Relaxed structures from a DFT study of these cases:
- the reaction Hf* + en(g) → Hf(en)* (en = ethylenediamine) at a top Hf atom (originally bonded to 4 O and 3 Cl) on chlorinated monoclinic HfO2(-111), with 9.2 Cl per nm²
- the reaction Hf(en)* + 4 Cl* → Hf vacancy + HfCl4(en)(g) (en = ethylenediamine) at a top Hf atom (originally bonded to 4 O and 3 Cl) on chlorinated monoclinic HfO2(-111), with 9.2 Cl per nm²
- the reaction Hf* + 4 Cl* → Hf vacancy + HfCl4(g) at a top Hf atom (originally bonded to 4 O and 3 Cl) on chlorinated monoclinic HfO2(-111), with 9.2 Cl per nm²
- the reaction Hf* + 4 Cl* + en(g) → Hf vacancy + HfCl4(en)(g) (en = ethylenediamine) at a top Hf atom (originally bonded to 4 O and 3 Cl) on chlorinated monoclinic HfO2(-111), with 9.2 Cl per nm²
- a top Hf atom (originally bonded to 4 O and 3 Cl) carrying 1 en (en = ethylenediamine) on chlorinated monoclinic HfO2(-111), with 9.2 Cl per nm²

They can include metastable forms and reference structures, such as a clean host or a free molecule. Learned potentials proposed many of the starting structures, and made any amorphous part.

A slab (C2Cl24H8Hf36N2O60), relaxed in r2SCAN+rVV10 with the first 42 atoms held:
132
Lattice="11.8704 0 0 -4.9449 11.0328 0 0 0 30" pbc="T T F"
Cl 4.511 2.11 6
Cl -1.092 5.788 6.001
Cl 5.171 9.465 6
Cl -0.351 2.509 6.469
Cl 5.913 6.187 6.468
Cl 0.31 9.863 6.469
Cl 7.944 3.608 6.684
Cl 2.34 7.286 6.684
Cl -3.265 10.963 6.684
Cl 7.888 0.628 6.99
Cl 2.283 4.305 6.99
Cl -3.322 7.982 6.99
O 10.39 0.469 8.192
Hf 9.594 2.335 8.177
O 4.785 4.146 8.191
Hf 3.989 6.012 8.177
O -0.821 7.824 8.192
Hf -1.616 9.69 8.177
Hf 3.752 2.41 8.281
Hf -1.853 6.087 8.281
Hf 4.413 9.765 8.281
O 4.139 0.48 8.472
O -1.466 4.158 8.473
O 4.799 7.835 8.473
Hf 6.124 0.074 8.667
Hf 0.519 3.752 8.666
Hf 6.784 7.429 8.666
O 1.78 2.051 8.759
O 8.045 5.729 8.76
O 2.44 9.406 8.759
Hf 0.452 0.42 8.874
Hf 6.717 4.098 8.874
Hf 1.112 7.775 8.874
O 5.896 2.092 9.122
O 0.29 5.77 9.121
O 6.556 9.447 9.121
O -0.585 2.196 9.509
O 5.681 5.873 9.509
O 0.076 9.551 9.509
O 8.383 2.891 9.671
O 2.777 6.569 9.671
O -2.828 10.246 9.671
O 3.764 2.923 10.385
O -1.841 6.604 10.372
O 4.422 10.274 10.391
O 6.634 0.188 10.746
O 1.014 3.865 10.741
O 7.277 7.55 10.752
O 0.227 0.294 10.981
O 6.491 3.966 10.993
O 0.89 7.649 10.986
Hf 5.447 2.037 11.285
Hf -0.163 5.704 11.269
Hf 6.105 9.387 11.274
O 4.203 0.411 11.432
O -1.421 4.085 11.44
O 4.856 7.766 11.458
Hf -0.278 2.315 11.621
Hf 0.393 9.669 11.627
Hf -2.67 10.854 11.646
Hf 8.524 3.475 11.662
Hf 5.977 6.011 11.675
Hf 2.925 7.163 11.679
O 9.669 1.684 11.83
O -1.532 9.052 11.838
O 4.065 5.369 11.856
Hf 8.426 0.052 11.98
Hf 2.825 3.736 11.968
Hf -2.778 7.418 11.953
O 1.755 1.831 12.281
O 8.008 5.506 12.28
O 2.421 9.173 12.301
O 7.239 1.893 12.521
O 1.63 5.588 12.482
O -3.957 9.287 12.477
O 4.499 2.838 12.887
O -1.122 6.495 12.863
O 5.156 10.175 12.889
O -0.121 2.912 13.636
O 0.551 10.277 13.641
O 8.837 3.574 13.746
O 6.094 6.554 13.742
O -2.324 10.982 13.727
O 3.247 7.265 13.771
O 2.394 3.696 14.127
O -3.213 7.373 14.101
O 3.048 11.007 14.158
Hf 1.553 1.697 14.404
Hf 7.787 5.367 14.384
O 0.826 7.432 14.434
Hf 2.215 9.012 14.422
O 0.225 0.083 14.458
O 6.472 3.722 14.513
Hf 2.112 5.718 14.523
Hf -3.436 9.404 14.491
Hf 7.734 2.007 14.564
O 9.719 1.595 14.81
O -1.476 8.992 14.814
Hf 4.498 3.388 15
O 4.082 5.32 14.958
Hf -1.13 7.045 14.952
Hf 5.179 10.699 14.955
Hf -1.376 3.444 15.121
O -2.183 5.307 15.122
Hf -0.683 10.823 15.131
O 3.455 1.657 15.157
O 4.121 8.962 15.215
Hf 4.901 7.106 15.422
Cl 6.76 8.828 16.132
Cl 0.329 5.096 16.178
Cl 6 1.467 16.264
Cl 0.323 2.158 16.593
Cl 6.768 5.776 16.62
Cl 0.957 9.549 16.608
Cl 2.621 6.927 16.719
Cl 8.646 3.175 16.849
Cl -2.602 10.623 16.808
Cl -1.761 7.336 17.294
Cl 4.585 10.978 17.334
Cl 3.917 3.675 17.366
N 4.963 7.642 17.903
H 4.277 8.393 17.964
H 4.527 6.807 18.311
H 6.978 7.482 18.525
C 6.058 7.972 18.849
H 6.23 9.048 18.84
H 6.088 5.488 20.001
N 5.294 6.091 20.175
C 5.693 7.493 20.249
H 4.838 8.065 20.62
H 6.539 7.695 20.92
H 4.852 5.777 21.027

A slab (C2Cl24H8Hf36N2O60), relaxed in r2SCAN+rVV10 with the first 42 atoms held:
132
Lattice="11.8704 0 0 -4.9449 11.0328 0 0 0 30" pbc="T T F"
Cl 4.511 2.11 6
Cl -1.092 5.788 6.001
Cl 5.171 9.465 6
Cl -0.351 2.509 6.469
Cl 5.913 6.187 6.468
Cl 0.31 9.863 6.469
Cl 7.944 3.608 6.684
Cl 2.34 7.286 6.684
Cl -3.265 10.963 6.684
Cl 7.888 0.628 6.99
Cl 2.283 4.305 6.99
Cl -3.322 7.982 6.99
O 10.39 0.469 8.192
Hf 9.594 2.335 8.177
O 4.785 4.146 8.191
Hf 3.989 6.012 8.177
O -0.821 7.824 8.192
Hf -1.616 9.69 8.177
Hf 3.752 2.41 8.281
Hf -1.853 6.087 8.281
Hf 4.413 9.765 8.281
O 4.139 0.48 8.472
O -1.466 4.158 8.473
O 4.799 7.835 8.473
Hf 6.124 0.074 8.667
Hf 0.519 3.752 8.666
Hf 6.784 7.429 8.666
O 1.78 2.051 8.759
O 8.045 5.729 8.76
O 2.44 9.406 8.759
Hf 0.452 0.42 8.874
Hf 6.717 4.098 8.874
Hf 1.112 7.775 8.874
O 5.896 2.092 9.122
O 0.29 5.77 9.121
O 6.556 9.447 9.121
O -0.585 2.196 9.509
O 5.681 5.873 9.509
O 0.076 9.551 9.509
O 8.383 2.891 9.671
O 2.777 6.569 9.671
O -2.828 10.246 9.671
O 3.765 2.921 10.385
O -1.843 6.609 10.371
O 4.421 10.272 10.391
O 6.632 0.186 10.747
O 1.016 3.862 10.74
O 7.276 7.556 10.752
O 0.229 0.292 10.983
O 6.49 3.964 10.994
O 0.891 7.65 10.986
Hf 5.447 2.034 11.284
Hf -0.167 5.707 11.268
Hf 6.105 9.388 11.277
O 4.201 0.41 11.442
O -1.419 4.086 11.438
O 4.855 7.765 11.458
Hf -0.277 2.314 11.616
Hf 0.395 9.669 11.631
Hf 8.524 3.474 11.656
Hf 5.974 6.013 11.674
Hf 2.924 7.166 11.679
Hf -2.673 10.845 11.654
O 9.67 1.685 11.816
O -1.532 9.053 11.837
O 4.064 5.368 11.86
Hf 8.429 0.051 11.982
Hf 2.825 3.734 11.965
Hf -2.78 7.426 11.954
O 1.76 1.824 12.283
O 8.009 5.512 12.262
O 2.423 9.172 12.307
O 7.242 1.89 12.521
O 1.629 5.588 12.478
O -3.962 9.284 12.497
O 4.502 2.837 12.886
O -1.127 6.5 12.859
O 5.156 10.18 12.889
O -0.107 2.913 13.628
O 0.548 10.269 13.646
O 8.838 3.579 13.733
O 6.093 6.552 13.748
O -2.342 10.969 13.742
O 3.253 7.262 13.768
O 2.403 3.697 14.124
O -3.221 7.373 14.111
O 3.044 11.001 14.164
Hf 1.553 1.694 14.401
Hf 7.802 5.365 14.36
O 0.822 7.436 14.415
Hf 2.223 9.005 14.432
O 0.221 0.069 14.483
O 6.474 3.724 14.505
Hf 2.115 5.719 14.515
Hf -3.458 9.394 14.531
Hf 7.738 2.007 14.561
O 9.728 1.603 14.751
O -1.49 8.991 14.823
Hf -1.122 7.048 14.949
Hf 4.503 3.385 14.992
O 4.085 5.32 14.981
Hf 5.174 10.706 14.962
Hf -1.37 3.443 15.107
O -2.164 5.307 15.103
Hf -0.689 10.822 15.129
O 3.452 1.658 15.157
O 4.145 8.952 15.216
Hf 4.908 7.096 15.442
Cl 0.345 5.088 16.17
Cl 5.996 1.476 16.257
Cl 6.745 8.848 16.257
Cl 0.32 2.154 16.589
Cl 6.87 5.77 16.592
Cl 0.948 9.563 16.612
Cl 2.595 6.979 16.679
Cl 8.662 3.178 16.829
Cl -2.588 10.625 16.826
Cl 9.45 0.06 17.273
Cl -1.713 7.325 17.302
Cl 3.942 3.69 17.373
N 5.012 7.239 17.958
H 4.584 6.342 18.223
H 5.987 7.154 18.23
H 3.484 8.619 18.427
C 4.408 8.244 18.866
H 5.084 9.093 18.945
H 2.354 6.678 19.832
N 3.311 6.439 20.063
C 4.131 7.632 20.232
H 5.075 7.327 20.694
H 3.291 5.873 20.9
H 3.691 8.407 20.876

A slab (C2Cl24H8Hf36N2O60), relaxed in r2SCAN+rVV10 with the first 42 atoms held:
132
Lattice="11.8704 0 0 -4.9449 11.0328 0 0 0 30" pbc="T T F"
Cl 4.511 2.11 6
Cl -1.092 5.788 6.001
Cl 5.171 9.465 6
Cl -0.351 2.509 6.469
Cl 5.913 6.187 6.468
Cl 0.31 9.863 6.469
Cl 7.944 3.608 6.684
Cl 2.34 7.286 6.684
Cl -3.265 10.963 6.684
Cl 7.888 0.628 6.99
Cl 2.283 4.305 6.99
Cl -3.322 7.982 6.99
O 10.39 0.469 8.192
Hf 9.594 2.335 8.177
O 4.785 4.146 8.191
Hf 3.989 6.012 8.177
O -0.821 7.824 8.192
Hf -1.616 9.69 8.177
Hf 3.752 2.41 8.281
Hf -1.853 6.087 8.281
Hf 4.413 9.765 8.281
O 4.139 0.48 8.472
O -1.466 4.158 8.473
O 4.799 7.835 8.473
Hf 6.124 0.074 8.667
Hf 0.519 3.752 8.666
Hf 6.784 7.429 8.666
O 1.78 2.051 8.759
O 8.045 5.729 8.76
O 2.44 9.406 8.759
Hf 0.452 0.42 8.874
Hf 6.717 4.098 8.874
Hf 1.112 7.775 8.874
O 5.896 2.092 9.122
O 0.29 5.77 9.121
O 6.556 9.447 9.121
O -0.585 2.196 9.509
O 5.681 5.873 9.509
O 0.076 9.551 9.509
O 8.383 2.891 9.671
O 2.777 6.569 9.671
O -2.828 10.246 9.671
O 3.765 2.921 10.385
O -1.843 6.609 10.371
O 4.421 10.271 10.391
O 6.632 0.186 10.747
O 1.016 3.863 10.74
O 7.276 7.556 10.752
O 0.229 0.292 10.983
O 6.49 3.964 10.993
O 0.891 7.65 10.986
Hf 5.448 2.034 11.284
Hf -0.167 5.707 11.268
Hf 6.106 9.388 11.276
O 4.201 0.41 11.442
O -1.419 4.086 11.439
O 4.855 7.765 11.458
Hf -0.277 2.314 11.617
Hf 0.395 9.669 11.631
Hf 8.524 3.473 11.656
Hf 5.974 6.013 11.675
Hf 2.924 7.165 11.68
Hf -2.673 10.845 11.654
O 9.67 1.685 11.816
O -1.532 9.053 11.836
O 4.064 5.367 11.859
Hf 8.429 0.051 11.983
Hf 2.825 3.734 11.965
Hf -2.78 7.426 11.954
O 1.76 1.824 12.283
O 8.01 5.512 12.262
O 2.423 9.172 12.307
O 7.241 1.89 12.521
O 1.629 5.588 12.479
O -3.962 9.284 12.496
O 4.502 2.837 12.886
O -1.127 6.501 12.859
O 5.156 10.18 12.888
O -0.107 2.913 13.628
O 0.548 10.269 13.646
O 8.838 3.579 13.733
O 6.093 6.552 13.748
O -2.341 10.969 13.742
O 3.252 7.262 13.769
O 2.403 3.696 14.124
O -3.221 7.373 14.11
O 3.044 11.001 14.162
Hf 1.553 1.693 14.402
Hf 7.802 5.365 14.36
O 0.823 7.435 14.417
Hf 2.223 9.005 14.432
O 0.221 0.068 14.483
O 6.474 3.723 14.505
Hf 2.116 5.719 14.516
Hf -3.457 9.394 14.531
Hf 7.738 2.007 14.562
O 9.728 1.602 14.751
O -1.49 8.991 14.823
Hf -1.123 7.048 14.949
Hf 4.503 3.385 14.992
O 4.086 5.32 14.981
Hf 5.174 10.706 14.963
Hf -1.371 3.443 15.106
O -2.164 5.307 15.102
Hf -0.688 10.822 15.129
O 3.452 1.658 15.157
O 4.145 8.952 15.214
Hf 4.907 7.096 15.444
Cl 0.343 5.086 16.167
Cl 5.997 1.476 16.258
Cl 6.745 8.849 16.256
Cl 0.319 2.152 16.589
Cl 6.871 5.769 16.592
Cl 0.948 9.562 16.612
Cl 2.598 6.976 16.683
Cl 8.664 3.178 16.829
Cl -2.588 10.624 16.826
Cl 9.445 0.058 17.272
Cl -1.713 7.325 17.302
Cl 3.94 3.689 17.372
N 5.02 7.244 17.956
H 4.6 6.343 18.227
H 5.997 7.164 18.221
H 3.478 8.595 18.462
C 4.42 8.241 18.877
H 5.082 9.102 18.938
H 2.427 6.624 19.916
N 3.399 6.409 20.103
C 4.193 7.624 20.251
H 5.156 7.343 20.687
H 3.429 5.835 20.935
H 3.75 8.385 20.907

A slab (C2Cl24H8Hf36N2O60), relaxed in r2SCAN+rVV10 with the first 42 atoms held:
132
Lattice="11.8704 0 0 -4.9449 11.0328 0 0 0 30" pbc="T T F"
Cl 4.511 2.11 6
Cl -1.092 5.788 6.001
Cl 5.171 9.465 6
Cl -0.351 2.509 6.469
Cl 5.913 6.187 6.468
Cl 0.31 9.863 6.469
Cl 7.944 3.608 6.684
Cl 2.34 7.286 6.684
Cl -3.265 10.963 6.684
Cl 7.888 0.628 6.99
Cl 2.283 4.305 6.99
Cl -3.322 7.982 6.99
O 10.39 0.469 8.192
Hf 9.594 2.335 8.177
O 4.785 4.146 8.191
Hf 3.989 6.012 8.177
O -0.821 7.824 8.192
Hf -1.616 9.69 8.177
Hf 3.752 2.41 8.281
Hf -1.853 6.087 8.281
Hf 4.413 9.765 8.281
O 4.139 0.48 8.472
O -1.466 4.158 8.473
O 4.799 7.835 8.473
Hf 6.124 0.074 8.667
Hf 0.519 3.752 8.666
Hf 6.784 7.429 8.666
O 1.78 2.051 8.759
O 8.045 5.729 8.76
O 2.44 9.406 8.759
Hf 0.452 0.42 8.874
Hf 6.717 4.098 8.874
Hf 1.112 7.775 8.874
O 5.896 2.092 9.122
O 0.29 5.77 9.121
O 6.556 9.447 9.121
O -0.585 2.196 9.509
O 5.681 5.873 9.509
O 0.076 9.551 9.509
O 8.383 2.891 9.671
O 2.777 6.569 9.671
O -2.828 10.246 9.671
O 3.765 2.914 10.361
O -1.88 6.587 10.418
O 4.453 10.276 10.383
O 6.623 0.197 10.732
O 0.991 3.857 10.73
O 7.289 7.541 10.764
O 0.234 0.277 10.997
O 6.499 3.982 10.962
O 0.879 7.645 10.997
Hf 5.461 2.009 11.232
Hf -0.195 5.711 11.277
Hf 6.12 9.374 11.282
O 4.856 7.762 11.423
O 4.21 0.411 11.499
O -1.414 4.083 11.529
Hf -0.274 2.297 11.643
Hf 5.968 5.975 11.56
Hf 0.399 9.65 11.65
Hf 8.519 3.472 11.709
Hf 2.913 7.19 11.715
Hf -2.677 10.819 11.692
O 9.667 1.689 11.846
O 4.054 5.372 11.823
O -1.551 9.041 11.812
Hf 8.394 0.084 11.928
Hf 2.784 3.77 11.913
Hf -2.783 7.436 12.041
O 1.775 1.829 12.283
O 2.468 9.204 12.252
O 7.945 5.493 12.388
O 7.226 1.975 12.468
O 1.576 5.567 12.464
O -3.958 9.268 12.568
O 4.532 2.906 12.797
O -1.104 6.55 12.921
O 5.171 10.183 12.892
O 0.501 10.023 13.638
O -0.201 2.692 13.681
O 3.042 7.232 13.754
O -2.32 10.97 13.8
O 8.859 3.531 13.87
O 8.023 0.067 13.997
O 2.532 3.724 14.027
Cl 5.76 6.672 14.012
O -3.247 7.329 14.211
Hf 1.522 1.669 14.414
Hf 7.846 5.338 14.501
Hf 1.908 5.693 14.531
Hf 2.251 9.019 14.459
O 0.237 0.087 14.593
Hf 7.607 1.97 14.642
O 6.485 3.826 14.729
Hf -3.443 9.372 14.694
O 5.657 1.398 14.794
Hf 4.534 3.142 14.756
O -1.473 8.916 14.94
Hf 5.09 10.674 14.853
O 0.099 5.051 15.03
Hf -1.067 6.918 15.044
O 0.922 7.462 14.981
Hf -0.642 10.873 15.133
Hf -1.288 3.497 15.237
O 9.591 1.573 15.359
O 3.322 1.706 15.432
O -2.302 5.267 15.461
O 3.864 9.288 15.522
Cl 3.675 5.134 16.271
Cl 6.554 8.919 16.271
Cl 0.644 2.513 16.609
Cl 1.093 9.985 16.665
Cl -2.554 10.509 16.908
Cl 7.102 5.773 17.012
Cl 7.146 2.121 17.221
Cl -1.035 7.197 17.49
Cl 9.85 3.524 17.826
H -2.346 6.078 18.765
Hf 7.515 4.092 18.854
Cl 5.163 3.551 19.152
H 7.41 7.633 19.162
H 5.654 6.122 19.444
N 9.117 5.617 19.593
N 6.512 5.92 19.95
H -1.99 5.062 19.97
C 7.343 7.13 20.128
C 8.704 6.646 20.564
H -2.446 7.466 20.603
H 6.216 5.546 20.849
H 6.905 7.823 20.849
Cl 8.112 3.003 20.867
H 8.646 6.182 21.551

A slab (C2Cl24H8Hf36N2O60), relaxed in r2SCAN+rVV10 with the first 42 atoms held:
132
Lattice="11.8704 0 0 -4.9449 11.0328 0 0 0 30" pbc="T T F"
Cl 4.511 2.11 6
Cl -1.092 5.788 6.001
Cl 5.171 9.465 6
Cl -0.351 2.509 6.469
Cl 5.913 6.187 6.468
Cl 0.31 9.863 6.469
Cl 7.944 3.608 6.684
Cl 2.34 7.286 6.684
Cl -3.265 10.963 6.684
Cl 7.888 0.628 6.99
Cl 2.283 4.305 6.99
Cl -3.322 7.982 6.99
O 10.39 0.469 8.192
Hf 9.594 2.335 8.177
O 4.785 4.146 8.191
Hf 3.989 6.012 8.177
O -0.821 7.824 8.192
Hf -1.616 9.69 8.177
Hf 3.752 2.41 8.281
Hf -1.853 6.087 8.281
Hf 4.413 9.765 8.281
O 4.139 0.48 8.472
O -1.466 4.158 8.473
O 4.799 7.835 8.473
Hf 6.124 0.074 8.667
Hf 0.519 3.752 8.666
Hf 6.784 7.429 8.666
O 1.78 2.051 8.759
O 8.045 5.729 8.76
O 2.44 9.406 8.759
Hf 0.452 0.42 8.874
Hf 6.717 4.098 8.874
Hf 1.112 7.775 8.874
O 5.896 2.092 9.122
O 0.29 5.77 9.121
O 6.556 9.447 9.121
O -0.585 2.196 9.509
O 5.681 5.873 9.509
O 0.076 9.551 9.509
O 8.383 2.891 9.671
O 2.777 6.569 9.671
O -2.828 10.246 9.671
O 3.769 2.913 10.384
O -1.879 6.588 10.417
O 4.455 10.274 10.378
O 6.62 0.204 10.732
O 0.999 3.853 10.732
O 7.289 7.54 10.761
O 0.238 0.278 10.998
O 6.498 3.978 10.963
O 0.875 7.643 10.996
Hf 5.45 2.02 11.257
Hf -0.194 5.708 11.276
Hf 6.125 9.37 11.277
O 4.858 7.763 11.425
O 4.208 0.413 11.504
O -1.415 4.081 11.513
Hf -0.266 2.298 11.631
Hf 5.965 5.973 11.554
Hf 0.4 9.654 11.648
Hf 8.523 3.467 11.7
Hf 2.911 7.194 11.708
Hf -2.675 10.817 11.694
O 9.672 1.685 11.842
O 4.051 5.376 11.814
O -1.55 9.039 11.814
Hf 8.394 0.078 11.918
Hf 2.801 3.767 11.949
Hf -2.778 7.433 12.041
O 2.459 9.21 12.24
O 1.786 1.827 12.288
O 7.938 5.491 12.379
O 7.226 1.968 12.476
O 1.579 5.561 12.453
O -3.96 9.264 12.565
O 4.564 2.919 12.865
O -1.114 6.537 12.925
O 5.168 10.169 12.887
O 0.499 10.044 13.639
O -0.173 2.73 13.654
O 3.019 7.253 13.742
O 8.852 3.53 13.84
O -2.322 10.965 13.799
O 8.019 0.047 13.99
Cl 5.733 6.619 14.011
O 2.544 3.738 14.068
O -3.263 7.324 14.211
Hf 1.522 1.669 14.409
Hf 7.84 5.322 14.48
Hf 1.876 5.714 14.515
Hf 2.237 9.023 14.467
O 0.236 0.089 14.581
Hf 7.618 1.944 14.623
Hf -3.449 9.37 14.689
Hf 5.094 10.657 14.839
O 5.669 1.4 14.883
Hf 4.538 3.153 14.874
O 6.531 3.785 14.853
O -1.485 8.914 14.938
O 0.89 7.469 14.98
O 0.081 5.061 15.05
Hf -1.094 6.918 15.068
Hf -0.647 10.87 15.14
Hf -1.282 3.498 15.19
O 9.657 1.58 15.26
O 3.304 1.695 15.426
O -2.323 5.249 15.441
O 3.84 9.299 15.54
Cl 3.606 5.347 16.241
Cl 6.535 8.903 16.245
Cl 0.608 2.511 16.608
Cl 1.011 9.89 16.685
Cl -2.581 10.511 16.903
Cl 7.064 5.781 16.993
Cl 7.609 1.57 17.236
Cl -1.235 7.143 17.517
Cl 5.028 3.069 17.775
Cl 9.805 3.627 17.834
Hf 7.352 3.761 18.468
H 9.173 5.907 18.913
H 5.323 5.63 19.05
H 7.405 7.243 19.376
N 8.513 5.491 19.58
N 5.837 5.061 19.72
H 5.157 4.42 20.118
C 7.678 6.554 20.177
H 9.079 5.041 20.295
Cl 7.533 2.623 20.539
C 6.447 5.907 20.769
H 8.226 7.122 20.932
H 5.745 6.656 21.141
H 6.722 5.248 21.594

A slab (C2Cl24H8Hf36N2O60), relaxed in r2SCAN+rVV10 with the first 42 atoms held:
132
Lattice="11.8704 0 0 -4.9449 11.0328 0 0 0 30" pbc="T T F"
Cl 4.511 2.11 6
Cl -1.092 5.788 6.001
Cl 5.171 9.465 6
Cl -0.351 2.509 6.469
Cl 5.913 6.187 6.468
Cl 0.31 9.863 6.469
Cl 7.944 3.608 6.684
Cl 2.34 7.286 6.684
Cl -3.265 10.963 6.684
Cl 7.888 0.628 6.99
Cl 2.283 4.305 6.99
Cl -3.322 7.982 6.99
O 10.39 0.469 8.192
Hf 9.594 2.335 8.177
O 4.785 4.146 8.191
Hf 3.989 6.012 8.177
O -0.821 7.824 8.192
Hf -1.616 9.69 8.177
Hf 3.752 2.41 8.281
Hf -1.853 6.087 8.281
Hf 4.413 9.765 8.281
O 4.139 0.48 8.472
O -1.466 4.158 8.473
O 4.799 7.835 8.473
Hf 6.124 0.074 8.667
Hf 0.519 3.752 8.666
Hf 6.784 7.429 8.666
O 1.78 2.051 8.759
O 8.045 5.729 8.76
O 2.44 9.406 8.759
Hf 0.452 0.42 8.874
Hf 6.717 4.098 8.874
Hf 1.112 7.775 8.874
O 5.896 2.092 9.122
O 0.29 5.77 9.121
O 6.556 9.447 9.121
O -0.585 2.196 9.509
O 5.681 5.873 9.509
O 0.076 9.551 9.509
O 8.383 2.891 9.671
O 2.777 6.569 9.671
O -2.828 10.246 9.671
O 3.758 2.925 10.349
O -1.866 6.602 10.407
O 4.444 10.288 10.412
O 6.628 0.176 10.733
O 0.999 3.874 10.734
O 7.278 7.553 10.759
O 0.232 0.274 10.994
O 6.489 3.974 10.965
O 0.888 7.65 11.001
Hf 5.465 2 11.217
Hf -0.187 5.712 11.295
Hf 6.098 9.375 11.303
O 4.844 7.764 11.428
O 4.206 0.4 11.478
O -1.421 4.079 11.476
Hf -0.272 2.293 11.596
Hf 5.979 5.973 11.559
Hf 8.508 3.488 11.715
Hf 2.908 7.183 11.744
Hf 0.393 9.647 11.65
Hf -2.673 10.816 11.676
O 4.054 5.377 11.839
O -1.551 9.036 11.84
O 9.682 1.689 11.878
Hf 2.779 3.788 11.915
Hf 8.4 0.087 11.977
Hf -2.794 7.407 12.025
O 1.782 1.82 12.279
O 2.454 9.204 12.306
O 7.235 1.939 12.447
O 7.934 5.523 12.362
O 1.594 5.61 12.512
O -3.964 9.271 12.572
O 4.486 2.859 12.757
O -1.158 6.483 12.909
O 5.172 10.172 12.952
O -0.101 2.814 13.586
O 0.513 10.079 13.643
O 8.854 3.593 13.818
O 3.107 7.29 13.827
O -2.345 10.991 13.791
O 2.54 3.767 14.039
Cl 5.766 6.67 13.979
O 8.048 0.038 14.101
O -3.223 7.333 14.221
Hf 1.538 1.707 14.402
O 6.468 3.826 14.546
Hf 2.203 9.039 14.469
O 0.224 0.116 14.634
Hf 7.84 5.354 14.57
Hf 1.978 5.757 14.63
Hf -3.428 9.381 14.649
Hf 7.614 2.019 14.666
Hf 4.568 3.114 14.704
O 0.823 7.544 14.678
O 5.661 1.397 14.809
O -1.487 8.964 14.938
Hf 5.126 10.784 14.926
Hf -1.232 3.56 15.042
Hf -1.094 6.943 15.048
O 9.707 1.689 15.127
O 0.165 5.135 15.06
Hf -0.661 10.902 15.121
O 3.293 1.707 15.433
O -2.254 5.231 15.475
O 3.862 9.31 15.748
Cl 6.551 8.674 16.17
Cl 3.836 4.825 16.334
Cl 0.475 2.598 16.62
Cl 1.007 10.089 16.7
Cl 7.198 5.658 16.923
Cl -2.687 10.515 16.904
Cl 7.516 2.346 17.051
Cl 2.361 7.275 17.149
Cl -1.122 7.187 17.447
Cl 10.022 0.199 17.572
Hf 4.297 8.852 17.697
H 5.435 6.314 17.855
N 4.92 6.84 18.581
H 4.066 6.315 18.745
H 6.875 9.729 18.671
H 7.537 7.542 18.797
N 6.2 9.115 19.121
C 6.856 7.874 19.583
Cl 3.044 9.419 19.608
C 5.764 6.855 19.8
H 5.821 9.637 19.907
H 6.183 5.865 19.991
H 7.438 8.035 20.492
H 5.128 7.14 20.641

A molecule (C2Cl4H8HfN2), relaxed in r2SCAN+rVV10:
17
C2Cl4H8HfN2
Hf 0.331 -1.745 0.136
Cl 2.306 -0.794 1.159
Cl -1.825 -1.744 -0.961
Cl -0.293 -3.09 1.962
Cl 1.453 -3.027 -1.486
N -0.676 0.101 1.22
C -0.871 1.264 0.328
C 0.362 1.43 -0.537
N 0.626 0.157 -1.241
H -1.565 -0.207 1.602
H -0.071 0.342 2.001
H -1.067 2.181 0.889
H -1.741 1.048 -0.294
H 1.232 1.639 0.085
H 0.227 2.262 -1.233
H -0.004 0.042 -2.03
H 1.576 0.14 -1.6
